Relaxed crystal structures

Cu2ZrIn (Fm-3m), relaxed in r2SCAN:
{"group": "Fm-3m", "cell": {"a": 6.386}, "sites": [["Zr", "4a", 0, 0, 0], ["In", "4b", 0.5, 0.5, 0.5], ["Cu", "8c", 0.25, 0.25, 0.25]]}

Ni2ZrIn (Fm-3m), relaxed in r2SCAN:
{"group": "Fm-3m", "cell": {"a": 6.269}, "sites": [["Zr", "4a", 0, 0, 0], ["In", "4b", 0.5, 0.5, 0.5], ["Ni", "8c", 0.25, 0.25, 0.25]]}

Au2ZrIn (Fm-3m), relaxed in r2SCAN:
{"group": "Fm-3m", "cell": {"a": 6.77}, "sites": [["Zr", "4a", 0, 0, 0], ["In", "4b", 0.5, 0.5, 0.5], ["Au", "8c", 0.25, 0.25, 0.25]]}

ZrPdAuIn (F-43m), relaxed in r2SCAN:
{"group": "F-43m", "cell": {"a": 6.674}, "sites": [["Zr", "4a", 0, 0, 0], ["In", "4b", 0.5, 0.5, 0.5], ["Au", "4c", 0.25, 0.25, 0.25], ["Pd", "4d", 0.75, 0.75, 0.75]]}

ZrPdCuIn (F-43m), relaxed in r2SCAN:
{"group": "F-43m", "cell": {"a": 6.493}, "sites": [["Zr", "4a", 0, 0, 0], ["In", "4b", 0.5, 0.5, 0.5], ["Cu", "4c", 0.25, 0.25, 0.25], ["Pd", "4d", 0.75, 0.75, 0.75]]}

ZrPtCuIn (F-43m), relaxed in r2SCAN:
{"group": "F-43m", "cell": {"a": 6.509}, "sites": [["Zr", "4a", 0, 0, 0], ["In", "4b", 0.5, 0.5, 0.5], ["Cu", "4c", 0.25, 0.25, 0.25], ["Pt", "4d", 0.75, 0.75, 0.75]]}

ZrPdAgIn (F-43m), relaxed in r2SCAN:
{"group": "F-43m", "cell": {"a": 6.661}, "sites": [["Zr", "4a", 0, 0, 0], ["In", "4b", 0.5, 0.5, 0.5], ["Ag", "4c", 0.25, 0.25, 0.25], ["Pd", "4d", 0.75, 0.75, 0.75]]}

Zr2Pd3AgIn2 (R3m), relaxed in r2SCAN:
{"group": "R3m", "cell": {"a": 4.682, "c": 22.953}, "sites": [["Zr", "3a", 0, 0, 0.999], ["Ag", "3a", 0, 0, 0.1258], ["In", "3a", 0, 0, 0.2529], ["Pd", "3a", 0, 0, 0.3782], ["Zr", "3a", 0, 0, 0.5042], ["Pd", "3a", 0, 0, 0.6267], ["In", "3a", 0, 0, 0.75], ["Pd", "3a", 0, 0, 0.875]]}

Zr2Pd3ZnIn2 (R3m), relaxed in r2SCAN:
{"group": "R3m", "cell": {"a": 4.652, "c": 22.801}, "sites": [["Zr", "3a", 0, 0, 0.999], ["Zn", "3a", 0, 0, 0.1254], ["In", "3a", 0, 0, 0.2507], ["Pd", "3a", 0, 0, 0.3769], ["Zr", "3a", 0, 0, 0.5007], ["Pd", "3a", 0, 0, 0.6254], ["In", "3a", 0, 0, 0.7493], ["Pd", "3a", 0, 0, 0.8738]]}

Zr2Pd3CuIn2 (R3m), relaxed in r2SCAN:
{"group": "R3m", "cell": {"a": 4.623, "c": 22.666}, "sites": [["Zr", "3a", 0, 0, 0.999], ["Cu", "3a", 0, 0, 0.1231], ["In", "3a", 0, 0, 0.2465], ["Pd", "3a", 0, 0, 0.3735], ["Zr", "3a", 0, 0, 0.4972], ["Pd", "3a", 0, 0, 0.6228], ["In", "3a", 0, 0, 0.7497], ["Pd", "3a", 0, 0, 0.8736]]}

Zr2Pd3ZnIn2 (P-4m2), relaxed in r2SCAN:
{"group": "P-4m2", "cell": {"a": 4.662, "c": 6.553}, "sites": [["Zn", "1a", 0, 0, 0], ["Pd", "1b", 0.5, 0.5, 0], ["Pd", "1c", 0.5, 0.5, 0.5], ["Pd", "1d", 0, 0, 0.5], ["Zr", "2g", 0, 0.5, 0.2537], ["In", "2g", 0, 0.5, 0.7503]]}
